Relaxed surfaces of SmNiGa2 (Cmmm)

Miller indices refer to the conventional cell with roughly a = 4.1 Å, b = 17.3 Å, c = 4.1 Å. A slab's termination, or an adsorbate's site, needn't be the most stable one. Unless it was free, the lattice is the bulk crystal's, which may come from another functional.

A (131) slab (12 Ga, 6 Ni and 6 Sm atoms), relaxed in RPBE:
24
Lattice="5.9228 0 0 1.4175 9.9052 0 0 0 22.2271" pbc="T T F"
Ni 4.511 0.378 8.068
Ga 2.747 4.53 8.25
Ga 1.487 8.461 8.449
Ga 4.412 8.488 8.426
Sm 1.561 1.575 8.452
Ga 4.543 2.717 8.525
Sm 5.851 5.612 8.786
Ni 2.973 6.707 9.2
Ni 2.97 9.128 10.391
Ga 5.979 3.248 10.677
Sm 4.48 0.311 10.79
Ga 1.502 7.25 11.114
Ga 4.463 7.25 11.114
Sm 3.028 4.283 11.437
Ga 1.53 1.346 11.55
Ni 5.956 5.371 11.836
Ni 5.954 7.793 13.027
Sm 3.075 8.888 13.441
Ga 2.966 1.878 13.702
Sm 5.947 3.019 13.775
Ga 1.516 6.038 13.778
Ga 4.514 6.011 13.801
Ga 4.761 0.064 13.977
Ni 2.997 4.216 14.16

A (131) slab with S added as an adsorbate (12 Ga, 6 Ni, 1 S and 6 Sm atoms), relaxed in RPBE with the first 13 atoms held:
25
Lattice="5.9228 0 0 1.4175 9.9052 0 0 0 22.2271" pbc="T T F"
Ni 4.511 0.378 6.818
Ga 2.747 4.53 7
Sm 1.561 1.575 7.202
Ga 1.487 8.461 7.199
Ga 4.412 8.488 7.176
Ga 4.543 2.717 7.275
Sm 5.851 5.612 7.536
Ni 2.973 6.707 7.95
Ni 2.97 9.128 9.141
Ga 5.979 3.248 9.427
Sm 4.48 0.311 9.54
Ga 1.502 7.25 9.864
Ga 4.463 7.25 9.864
Sm 3.025 4.303 10.147
Ga 1.525 1.344 10.248
Ni 5.955 5.381 10.554
Ni 5.967 7.763 11.753
Ga 3.132 1.941 12.152
Sm 2.951 8.918 12.278
Ga 1.5 5.998 12.517
Ga 4.534 6.012 12.539
Sm 6.049 2.928 12.651
Ni 3.023 4.222 12.866
Ga 5.942 9.832 12.863
S 0.371 0.664 14.203

A (131) slab with S added as an adsorbate (12 Ga, 6 Ni, 1 S and 6 Sm atoms), relaxed in RPBE with the first 13 atoms held:
25
Lattice="5.9228 0 0 1.4175 9.9052 0 0 0 22.2271" pbc="T T F"
Ni 4.511 0.378 6.818
Ga 2.747 4.53 7
Sm 1.561 1.575 7.202
Ga 1.487 8.461 7.199
Ga 4.412 8.488 7.176
Ga 4.543 2.717 7.275
Sm 5.851 5.612 7.536
Ni 2.973 6.707 7.95
Ni 2.97 9.128 9.141
Ga 5.979 3.248 9.427
Sm 4.48 0.311 9.54
Ga 1.502 7.25 9.864
Ga 4.463 7.25 9.864
Sm 3.032 4.305 10.149
Ga 1.446 1.32 10.304
Ni 6.012 5.366 10.57
Ni 5.945 7.731 11.789
Ga 3.133 1.859 12.176
Sm 3.126 8.865 12.204
Ga 4.492 5.918 12.482
Ga 1.568 6.016 12.508
Sm 5.983 2.967 12.602
Ga 6.263 9.876 12.713
Ni 3.002 4.178 13.086
S 2.142 2.516 14.277
